Relaxed structures: P4/mmm TiAlN2(001) [rock salt (100)] on R-3c InF3(11-20)

10 cells of TiAlN2(001) on 2 of InF3(11-20), with [010] along [1-10-1]; the film is strained by +3.9% and −2.0% in the plane and −0.4% along its normal. The learned potential PET-MAD placed the film on the substrate, for up to three pairs of terminations. DFT then relaxed up to 6 Å on each side of the interface, with the rest of the substrate held and the rest of the film rigid, and the same atoms of each slab alone.

The interface (30 Al, 96 F, 32 In, 60 N and 30 Ti atoms), relaxed in r2SCAN+rVV10:
248
Lattice="5.7461 0 0 2.5005 15.1379 0 0 0 46.08" pbc="T T F"
F 3.531 0.507 6.511
F 4.781 8.075 6.511
F 2.766 3.134 6.627
F 4.016 10.703 6.627
F 3.808 5.659 7.677
F 5.059 13.228 7.677
In 4.289 7.566 8.301
In 5.54 15.135 8.301
In 3.325 3.781 8.355
In 4.576 11.35 8.355
F 3.219 1.873 9.211
F 6.029 6.965 9.242
F 4.469 9.441 9.211
F 7.279 14.534 9.242
F 1.592 4.413 9.278
F 2.842 11.982 9.278
F 4.576 4.265 9.936
F 3.035 7.103 9.888
F 5.826 11.834 9.936
F 4.285 14.672 9.888
F 0.319 1.905 10.135
F 1.57 9.474 10.135
In 0.036 0.006 10.933
In 1.286 7.575 10.933
In 6.333 3.791 10.962
In 7.583 11.36 10.962
F 6.682 5.687 11.726
F 7.933 13.256 11.726
F 3.984 0.559 11.833
F 2.4 3.23 11.826
F 5.234 8.128 11.833
F 3.65 10.799 11.826
F 1.115 0.599 12.588
F 5.269 3.182 12.616
F 2.366 8.168 12.588
F 6.519 10.751 12.616
F 3.811 5.677 12.702
F 5.061 13.246 12.702
In 2.873 0 13.508
In 3.498 3.785 13.508
In 4.123 7.569 13.508
In 4.748 11.353 13.508
F 3.186 1.892 14.313
F 4.436 9.461 14.313
F 1.705 4.384 14.376
F 5.916 6.969 14.376
F 2.956 11.953 14.376
F 7.166 14.538 14.376
F 0.313 1.892 15.244
F 4.579 4.384 15.181
F 3.043 6.969 15.181
F 1.563 9.461 15.244
F 5.829 11.953 15.181
F 4.293 14.538 15.181
In 0 0 16.049
In 0.625 3.785 16.049
In 1.25 7.569 16.049
In 1.875 11.353 16.049
F 3.953 0.6 16.917
F 2.418 3.185 16.917
F 0.938 5.677 16.855
F 5.204 8.169 16.917
F 3.668 10.754 16.917
F 2.188 13.246 16.855
F 1.08 0.6 17.723
F 5.291 3.185 17.723
F 2.33 8.169 17.723
F 6.541 10.754 17.723
F 3.811 5.677 17.785
F 5.061 13.246 17.785
In 2.873 0 18.591
In 3.498 3.785 18.591
In 4.123 7.569 18.591
In 4.748 11.353 18.591
F 3.186 1.892 19.396
F 4.436 9.461 19.396
F 1.705 4.384 19.459
F 5.916 6.969 19.459
F 2.956 11.953 19.459
F 7.166 14.538 19.459
F 0.313 1.892 20.326
F 4.579 4.384 20.264
F 3.043 6.969 20.264
F 1.563 9.461 20.326
F 5.829 11.953 20.264
F 4.293 14.538 20.264
In 0 0 21.132
In 0.625 3.785 21.132
In 1.25 7.569 21.132
In 1.875 11.353 21.132
F 7.79 13.261 21.946
F 2.373 3.127 21.996
F 6.551 5.691 21.984
F 3.982 0.515 22.114
F 3.613 10.74 22.084
F 5.247 8.121 22.151
F 3.59 5.622 22.622
F 4.76 13.188 22.661
F 5.289 3.121 22.779
F 6.499 10.648 22.767
F 1.13 0.552 22.853
F 2.293 8.09 22.925
In 3.492 3.75 23.603
In 4.302 7.205 23.742
In 5.428 14.852 23.741
In 4.758 11.336 23.754
F 3.241 1.858 24.402
F 3.902 9.398 24.408
F 1.885 4.572 24.62
F 2.917 11.8 24.628
F 7.348 14.755 24.635
F 4.806 5.031 24.742
F 6.035 7.528 24.849
F 5.765 12.877 24.831
In 1.839 8.962 24.955
In 5.969 1.455 25.216
F 2.99 7.226 25.314
F 6.163 10.408 25.266
F 4.252 15.01 25.456
In 6.277 4.536 26.2
In 7.479 12.735 26.208
F 2.011 9.191 27.073
F 4.62 12.204 27.132
F 5.072 0.249 27.163
F 1.922 3.219 27.179
F 4.862 3.293 27.196
F 1.816 5.921 27.157
F 4.973 5.984 27.165
Ti 4.674 12.224 28.942
Ti 4.972 0.134 29.049
Ti 2.033 3.129 29.129
Ti 4.888 3.141 29.145
Ti 1.955 6.164 29.076
Ti 4.813 6.176 29.075
Ti 1.887 9.193 29.052
Ti 7.549 12.235 29.128
Ti 2.099 0.111 29.248
N 3.358 7.677 29.216
N 6.225 7.691 29.234
Ti 4.755 9.202 29.233
N 3.281 10.717 29.238
N 6.15 10.714 29.209
N 3.208 13.747 29.243
N 6.068 13.748 29.243
N 0.629 1.627 29.277
N 3.492 1.625 29.251
N 6.295 4.648 29.289
N 3.421 4.659 29.298
N 2.103 0.11 31.247
N 4.971 0.11 31.239
Al 0.608 1.637 31.242
Al 3.512 1.632 31.241
Al 3.421 4.669 31.237
Al 6.296 4.665 31.228
N 1.95 6.184 31.235
N 4.824 6.184 31.237
Al 3.342 7.667 31.214
Al 6.245 7.668 31.212
N 1.881 9.202 31.214
N 4.754 9.199 31.23
Al 3.273 10.737 31.208
Al 6.149 10.736 31.204
N 4.679 12.223 31.236
N 7.548 12.225 31.235
Al 3.203 13.716 31.218
Al 6.081 13.717 31.215
N 2.027 3.135 31.251
N 4.896 3.135 31.254
Ti 2.102 0.109 33.3
Ti 4.973 0.111 33.304
N 0.626 1.627 33.328
N 3.5 1.627 33.329
Ti 2.026 3.143 33.308
Ti 4.898 3.142 33.309
N 3.425 4.661 33.324
N 6.298 4.66 33.323
Ti 1.95 6.178 33.307
Ti 4.826 6.177 33.307
N 3.351 7.687 33.321
N 6.226 7.687 33.322
Ti 1.879 9.199 33.293
Ti 4.752 9.2 33.291
N 3.277 10.712 33.32
N 6.151 10.711 33.321
Ti 4.678 12.221 33.309
Ti 7.548 12.224 33.303
N 3.203 13.735 33.324
N 6.076 13.735 33.327
N 2.101 0.115 35.391
N 4.974 0.115 35.391
Al 0.627 1.629 35.391
Al 3.5 1.629 35.391
N 2.027 3.143 35.391
N 4.9 3.143 35.391
Al 3.426 4.656 35.391
Al 6.299 4.656 35.391
N 1.952 6.17 35.391
N 4.825 6.17 35.391
Al 3.351 7.684 35.391
Al 6.224 7.684 35.391
N 1.877 9.198 35.391
N 4.751 9.198 35.391
Al 3.277 10.712 35.391
Al 6.15 10.712 35.391
N 4.676 12.225 35.391
N 7.549 12.225 35.391
Al 3.202 13.739 35.391
Al 6.075 13.739 35.391
Ti 2.101 0.115 37.462
Ti 4.974 0.115 37.462
N 0.626 1.629 37.454
N 3.499 1.629 37.454
Ti 2.026 3.143 37.462
Ti 4.899 3.143 37.462
N 3.425 4.656 37.454
N 6.298 4.656 37.454
Ti 1.952 6.171 37.462
Ti 4.825 6.171 37.462
N 3.35 7.684 37.454
N 6.223 7.684 37.454
Ti 1.877 9.198 37.462
Ti 4.75 9.198 37.462
N 3.276 10.711 37.454
N 6.149 10.711 37.454
Ti 4.676 12.226 37.462
Ti 7.549 12.226 37.462
N 3.201 13.739 37.454
N 6.074 13.739 37.454
Al 0.626 1.632 39.516
Al 3.499 1.632 39.516
Al 3.425 4.66 39.516
Al 6.298 4.66 39.516
Al 3.35 7.687 39.516
Al 6.223 7.687 39.516
Al 3.276 10.715 39.516
Al 6.149 10.715 39.516
Al 3.201 13.743 39.516
Al 6.074 13.743 39.516
N 2.096 0.116 39.603
N 4.969 0.116 39.603
N 2.022 3.143 39.603
N 4.895 3.143 39.603
N 1.948 6.171 39.603
N 4.821 6.171 39.603
N 1.873 9.198 39.603
N 4.746 9.198 39.603
N 4.671 12.226 39.603
N 7.545 12.226 39.603

The strained slab of P4/mmm TiAlN2(001) [rock salt (100)] alone (30 Al, 60 N and 30 Ti atoms), relaxed in r2SCAN+rVV10:
120
Lattice="5.7461 0 0 2.5005 15.1379 0 0 0 24" pbc="T T F"
Ti 2.1 0.106 6.808
Ti 4.973 0.106 6.808
N 0.626 1.62 6.77
N 3.499 1.62 6.771
Ti 2.026 3.134 6.808
Ti 4.899 3.134 6.808
N 3.425 4.647 6.771
N 6.298 4.647 6.771
Ti 1.951 6.161 6.808
Ti 4.824 6.161 6.808
N 3.35 7.675 6.771
N 6.223 7.675 6.771
Ti 1.877 9.189 6.808
Ti 4.75 9.189 6.808
N 3.276 10.703 6.771
N 6.149 10.703 6.771
Ti 4.675 12.216 6.808
Ti 7.548 12.216 6.808
N 3.201 13.73 6.771
N 6.074 13.73 6.771
N 2.1 0.106 8.822
N 4.974 0.106 8.822
Al 0.627 1.62 8.835
Al 3.5 1.62 8.835
N 2.026 3.134 8.822
N 4.899 3.134 8.822
Al 3.425 4.647 8.835
Al 6.298 4.647 8.835
N 1.951 6.161 8.822
N 4.824 6.161 8.822
Al 3.351 7.675 8.835
Al 6.224 7.675 8.835
N 1.877 9.189 8.822
N 4.75 9.189 8.822
Al 3.276 10.703 8.835
Al 6.149 10.702 8.835
N 4.675 12.216 8.822
N 7.548 12.216 8.822
Al 3.202 13.73 8.835
Al 6.075 13.73 8.835
Ti 2.101 0.106 10.908
Ti 4.974 0.106 10.908
N 0.627 1.62 10.901
N 3.5 1.62 10.9
Ti 2.026 3.134 10.908
Ti 4.899 3.134 10.908
N 3.425 4.647 10.9
N 6.299 4.647 10.9
Ti 1.952 6.161 10.908
Ti 4.825 6.161 10.908
N 3.351 7.675 10.9
N 6.224 7.675 10.901
Ti 1.877 9.189 10.908
Ti 4.75 9.189 10.908
N 3.276 10.703 10.9
N 6.15 10.703 10.901
Ti 4.676 12.216 10.908
Ti 7.549 12.216 10.908
N 3.202 13.73 10.9
N 6.075 13.73 10.9
N 2.101 0.106 12.982
N 4.974 0.106 12.982
Al 0.627 1.62 12.982
Al 3.501 1.62 12.982
N 2.027 3.134 12.982
N 4.9 3.134 12.982
Al 3.426 4.647 12.982
Al 6.299 4.647 12.982
N 1.952 6.161 12.982
N 4.825 6.161 12.982
Al 3.351 7.675 12.982
Al 6.225 7.675 12.982
N 1.878 9.189 12.982
N 4.751 9.189 12.982
Al 3.277 10.702 12.982
Al 6.15 10.702 12.982
N 4.676 12.216 12.982
N 7.549 12.216 12.982
Al 3.202 13.73 12.982
Al 6.075 13.73 12.982
N 0.626 1.619 15.044
N 3.5 1.619 15.044
N 3.425 4.647 15.044
N 6.298 4.647 15.044
N 3.35 7.675 15.044
N 6.223 7.675 15.044
N 3.276 10.702 15.044
N 6.149 10.702 15.044
N 3.201 13.73 15.044
N 6.074 13.73 15.044
Ti 2.101 0.106 15.053
Ti 4.974 0.106 15.053
Ti 2.026 3.134 15.053
Ti 4.899 3.134 15.053
Ti 1.952 6.161 15.053
Ti 4.825 6.161 15.053
Ti 1.877 9.189 15.053
Ti 4.75 9.189 15.053
Ti 4.676 12.217 15.053
Ti 7.549 12.217 15.053
Al 0.626 1.623 17.107
Al 3.499 1.623 17.107
Al 3.425 4.651 17.107
Al 6.298 4.651 17.107
Al 3.35 7.678 17.107
Al 6.223 7.678 17.107
Al 3.276 10.706 17.107
Al 6.149 10.706 17.107
Al 3.201 13.733 17.107
Al 6.074 13.733 17.107
N 2.097 0.106 17.193
N 4.97 0.106 17.193
N 2.022 3.134 17.193
N 4.895 3.134 17.193
N 1.948 6.161 17.193
N 4.821 6.161 17.193
N 1.873 9.189 17.193
N 4.746 9.189 17.193
N 4.672 12.217 17.193
N 7.545 12.217 17.193

The interface (30 Al, 96 F, 32 In, 60 N and 30 Ti atoms), relaxed in r2SCAN+rVV10:
248
Lattice="5.7461 0 0 2.5005 15.1379 0 0 0 46.08" pbc="T T F"
F 3.531 0.507 6.511
F 4.781 8.075 6.511
F 2.766 3.134 6.627
F 4.016 10.703 6.627
F 3.808 5.659 7.678
F 5.059 13.228 7.678
In 4.289 7.566 8.302
In 5.54 15.135 8.302
In 3.325 3.781 8.355
In 4.576 11.35 8.355
F 3.219 1.873 9.211
F 6.029 6.965 9.243
F 4.469 9.441 9.211
F 7.279 14.534 9.243
F 1.592 4.413 9.278
F 2.842 11.982 9.278
F 4.576 4.265 9.937
F 3.035 7.103 9.889
F 5.826 11.834 9.937
F 4.285 14.672 9.889
F 0.319 1.905 10.135
F 1.57 9.474 10.135
In 0.036 0.006 10.933
In 1.286 7.575 10.933
In 6.333 3.791 10.963
In 7.583 11.36 10.963
F 6.682 5.687 11.726
F 7.933 13.256 11.726
F 3.984 0.559 11.833
F 2.4 3.23 11.826
F 5.234 8.128 11.833
F 3.65 10.799 11.826
F 1.115 0.599 12.588
F 5.269 3.182 12.617
F 2.366 8.168 12.588
F 6.519 10.751 12.617
F 3.811 5.677 12.703
F 5.061 13.246 12.703
In 2.873 0 13.508
In 3.498 3.785 13.508
In 4.123 7.569 13.508
In 4.748 11.353 13.508
F 3.186 1.892 14.314
F 4.436 9.461 14.314
F 1.705 4.384 14.376
F 5.916 6.969 14.376
F 2.956 11.953 14.376
F 7.166 14.538 14.376
F 0.313 1.892 15.244
F 4.579 4.384 15.182
F 3.043 6.969 15.182
F 1.563 9.461 15.244
F 5.829 11.953 15.182
F 4.293 14.538 15.182
In 0 0 16.049
In 0.625 3.785 16.049
In 1.25 7.569 16.049
In 1.875 11.353 16.049
F 3.953 0.6 16.917
F 2.418 3.185 16.917
F 0.938 5.677 16.855
F 5.204 8.169 16.917
F 3.668 10.754 16.917
F 2.188 13.246 16.855
F 1.08 0.6 17.723
F 5.291 3.185 17.723
F 2.33 8.169 17.723
F 6.541 10.754 17.723
F 3.811 5.677 17.785
F 5.061 13.246 17.785
In 2.873 0 18.591
In 3.498 3.785 18.591
In 4.123 7.569 18.591
In 4.748 11.353 18.591
F 3.186 1.892 19.396
F 4.436 9.461 19.396
F 1.705 4.384 19.459
F 5.916 6.969 19.459
F 2.956 11.953 19.459
F 7.166 14.538 19.459
F 0.313 1.892 20.327
F 4.579 4.384 20.264
F 3.043 6.969 20.264
F 1.563 9.461 20.327
F 5.829 11.953 20.264
F 4.293 14.538 20.264
In 0 0 21.132
In 0.625 3.785 21.132
In 1.25 7.569 21.132
In 1.875 11.353 21.132
F 2.468 3.07 21.841
F 0.979 5.666 21.936
F 7.84 13.259 21.936
F 3.591 10.76 22.146
F 3.999 0.523 22.18
F 5.235 8.03 22.196
F 3.898 5.581 22.66
F 6.431 10.781 22.73
F 4.836 13.217 22.724
F 1.209 0.556 22.823
F 5.372 2.987 22.753
F 2.267 8.214 22.787
In 3.561 3.687 23.467
In 3.912 7.378 23.677
In 4.758 11.385 23.777
In 5.418 14.891 23.816
F 1.677 4.24 24.071
F 4.073 9.331 24.517
F 7.385 14.901 24.643
F 3.748 1.956 24.667
F 3.01 11.98 24.699
F 4.757 4.481 24.982
F 2.524 6.533 24.993
F 5.576 7.085 24.989
F 5.753 12.986 25
F 6.147 10.481 25.278
F 1.706 0.348 25.488
In 5.622 1.389 25.733
In 6.574 5.259 25.665
F 1.077 3.07 26.204
In 7.353 12.088 26.323
In 5.148 8.993 26.518
F 5.056 5.685 27.243
F 1.79 8.787 27.196
F 4.654 11.729 27.229
F 7.551 14.986 27.223
F 4.64 2.542 27.26
F 2.001 5.644 27.335
Al 1.912 8.711 28.919
Al 4.67 11.824 28.941
Al 4.854 2.735 28.998
Al 4.829 5.764 28.974
Al 7.472 14.832 28.986
Al 1.97 5.689 29.092
Al 7.556 11.779 29.08
Al 4.746 8.762 29.194
N 0.642 1.193 29.255
N 3.448 1.193 29.289
Al 2.002 2.696 29.296
N 3.423 4.192 29.272
N 6.306 4.151 29.272
N 3.371 7.231 29.254
N 6.245 7.244 29.278
N 3.251 10.267 29.261
N 6.136 10.321 29.268
N 3.204 13.342 29.256
N 6.048 13.38 29.253
Al 4.597 14.832 29.316
Ti 6.239 7.245 31.248
Ti 3.261 10.285 31.242
Ti 6.15 10.289 31.238
Ti 0.581 1.196 31.301
Ti 3.526 1.195 31.3
Ti 3.445 4.234 31.282
Ti 6.269 4.233 31.272
Ti 3.345 7.241 31.264
N 4.748 8.766 31.322
N 7.543 11.794 31.338
Ti 3.184 13.292 31.275
Ti 6.08 13.294 31.266
N 2.019 2.709 31.364
N 4.891 2.71 31.404
N 1.951 5.729 31.352
N 4.826 5.741 31.388
N 1.876 8.762 31.408
N 4.667 11.794 31.398
N 4.59 14.82 31.364
N 7.466 14.817 31.401
N 0.625 1.195 33.428
N 3.486 1.195 33.431
Al 2.019 2.713 33.396
Al 4.892 2.717 33.418
N 3.417 4.225 33.428
N 6.3 4.223 33.428
Al 1.947 5.737 33.401
Al 4.822 5.751 33.407
N 3.353 7.249 33.422
N 6.219 7.25 33.427
Al 1.872 8.766 33.398
Al 4.748 8.77 33.387
N 3.273 10.277 33.424
N 6.143 10.28 33.423
Al 4.672 11.784 33.399
Al 7.544 11.782 33.403
N 3.193 13.304 33.426
N 6.069 13.305 33.425
Al 4.595 14.813 33.397
Al 7.469 14.807 33.413
Ti 0.622 1.195 35.5
Ti 3.495 1.195 35.5
N 2.021 2.709 35.5
N 4.894 2.709 35.5
Ti 3.421 4.223 35.5
Ti 6.293 4.223 35.5
N 1.947 5.737 35.5
N 4.82 5.737 35.5
Ti 3.346 7.25 35.5
Ti 6.219 7.25 35.5
N 1.872 8.764 35.5
N 4.745 8.764 35.5
Ti 3.271 10.278 35.5
Ti 6.145 10.278 35.5
N 4.671 11.792 35.5
N 7.544 11.792 35.5
Ti 3.197 13.305 35.5
Ti 6.07 13.305 35.5
N 4.596 14.819 35.5
N 7.469 14.819 35.5
N 0.621 1.195 37.566
N 3.494 1.195 37.566
Al 2.021 2.708 37.567
Al 4.894 2.708 37.567
N 3.419 4.223 37.566
N 6.292 4.223 37.566
Al 1.947 5.736 37.567
Al 4.82 5.736 37.567
N 3.345 7.25 37.566
N 6.218 7.25 37.566
Al 1.872 8.764 37.567
Al 4.745 8.764 37.567
N 3.27 10.278 37.566
N 6.143 10.278 37.566
Al 4.671 11.791 37.567
Al 7.544 11.791 37.567
N 3.196 13.305 37.566
N 6.069 13.305 37.566
Al 4.596 14.819 37.567
Al 7.469 14.819 37.567
Ti 0.617 1.194 39.562
Ti 3.49 1.194 39.562
N 2.016 2.708 39.604
N 4.889 2.708 39.604
Ti 3.416 4.221 39.562
Ti 6.289 4.221 39.562
N 1.941 5.736 39.604
N 4.814 5.736 39.604
Ti 3.341 7.249 39.562
Ti 6.214 7.249 39.562
N 1.867 8.763 39.604
N 4.74 8.763 39.604
Ti 3.267 10.276 39.562
Ti 6.14 10.276 39.562
N 4.665 11.791 39.604
N 7.539 11.791 39.604
Ti 3.192 13.304 39.562
Ti 6.065 13.304 39.562
N 4.591 14.818 39.604
N 7.464 14.818 39.604

The strained slab of P4/mmm TiAlN2(001) [rock salt (100)] alone (30 Al, 60 N and 30 Ti atoms), relaxed in r2SCAN+rVV10:
120
Lattice="5.7461 0 0 2.5005 15.1379 0 0 0 24" pbc="T T F"
N 0.623 1.191 6.778
N 3.496 1.191 6.778
N 3.422 4.219 6.778
N 6.295 4.219 6.778
N 3.347 7.246 6.778
N 6.22 7.246 6.778
N 3.272 10.274 6.778
N 6.146 10.274 6.778
N 3.198 13.302 6.778
N 6.071 13.302 6.778
Al 2.022 2.705 6.89
Al 4.895 2.705 6.89
Al 1.948 5.733 6.89
Al 4.821 5.733 6.89
Al 1.873 8.76 6.89
Al 4.746 8.76 6.89
Al 4.672 11.788 6.89
Al 7.545 11.788 6.89
Al 4.597 14.815 6.89
Al 7.47 14.816 6.89
Ti 0.623 1.191 8.922
Ti 3.496 1.191 8.922
N 2.022 2.705 8.924
N 4.895 2.705 8.924
Ti 3.421 4.219 8.922
Ti 6.295 4.219 8.922
N 1.948 5.733 8.924
N 4.821 5.733 8.924
Ti 3.347 7.246 8.922
Ti 6.22 7.246 8.922
N 1.873 8.76 8.924
N 4.746 8.76 8.924
Ti 3.272 10.274 8.922
Ti 6.145 10.274 8.922
N 4.672 11.788 8.924
N 7.545 11.788 8.924
Ti 3.198 13.302 8.922
Ti 6.071 13.302 8.922
N 4.597 14.815 8.924
N 7.47 14.815 8.924
N 0.623 1.191 11.01
N 3.496 1.191 11.01
Al 2.022 2.705 11.005
Al 4.895 2.705 11.005
N 3.422 4.219 11.01
N 6.295 4.219 11.01
Al 1.948 5.733 11.005
Al 4.821 5.733 11.005
N 3.347 7.246 11.01
N 6.22 7.246 11.01
Al 1.873 8.76 11.005
Al 4.746 8.76 11.005
N 3.272 10.274 11.01
N 6.146 10.274 11.01
Al 4.672 11.788 11.005
Al 7.545 11.788 11.005
N 3.198 13.302 11.01
N 6.071 13.302 11.01
Al 4.597 14.815 11.005
Al 7.47 14.815 11.005
Ti 0.623 1.191 13.087
Ti 3.496 1.191 13.087
N 2.022 2.705 13.087
N 4.895 2.705 13.087
Ti 3.422 4.219 13.087
Ti 6.295 4.219 13.087
N 1.948 5.733 13.087
N 4.821 5.733 13.087
Ti 3.347 7.246 13.087
Ti 6.22 7.246 13.087
N 1.873 8.76 13.087
N 4.746 8.76 13.087
Ti 3.273 10.274 13.087
Ti 6.146 10.274 13.087
N 4.672 11.788 13.087
N 7.545 11.788 13.087
Ti 3.198 13.302 13.087
Ti 6.071 13.302 13.087
N 4.597 14.815 13.087
N 7.47 14.815 13.087
N 0.622 1.191 15.153
N 3.495 1.191 15.153
Al 2.022 2.704 15.154
Al 4.895 2.704 15.154
N 3.42 4.219 15.153
N 6.293 4.219 15.153
Al 1.948 5.732 15.154
Al 4.821 5.732 15.154
N 3.346 7.246 15.153
N 6.219 7.246 15.153
Al 1.873 8.76 15.154
Al 4.747 8.76 15.154
N 3.271 10.274 15.153
N 6.144 10.274 15.153
Al 4.672 11.787 15.154
Al 7.545 11.787 15.154
N 3.197 13.301 15.153
N 6.07 13.301 15.153
Al 4.597 14.815 15.154
Al 7.471 14.815 15.154
Ti 0.619 1.19 17.148
Ti 3.492 1.19 17.148
Ti 3.417 4.217 17.148
Ti 6.29 4.217 17.148
Ti 3.343 7.245 17.148
Ti 6.216 7.245 17.148
Ti 3.268 10.273 17.148
Ti 6.141 10.273 17.148
Ti 3.193 13.3 17.148
Ti 6.067 13.3 17.148
N 2.017 2.704 17.191
N 4.89 2.704 17.191
N 1.942 5.732 17.191
N 4.816 5.732 17.191
N 1.868 8.759 17.191
N 4.741 8.759 17.191
N 4.667 11.787 17.191
N 7.54 11.787 17.191
N 4.592 14.814 17.191
N 7.465 14.814 17.191
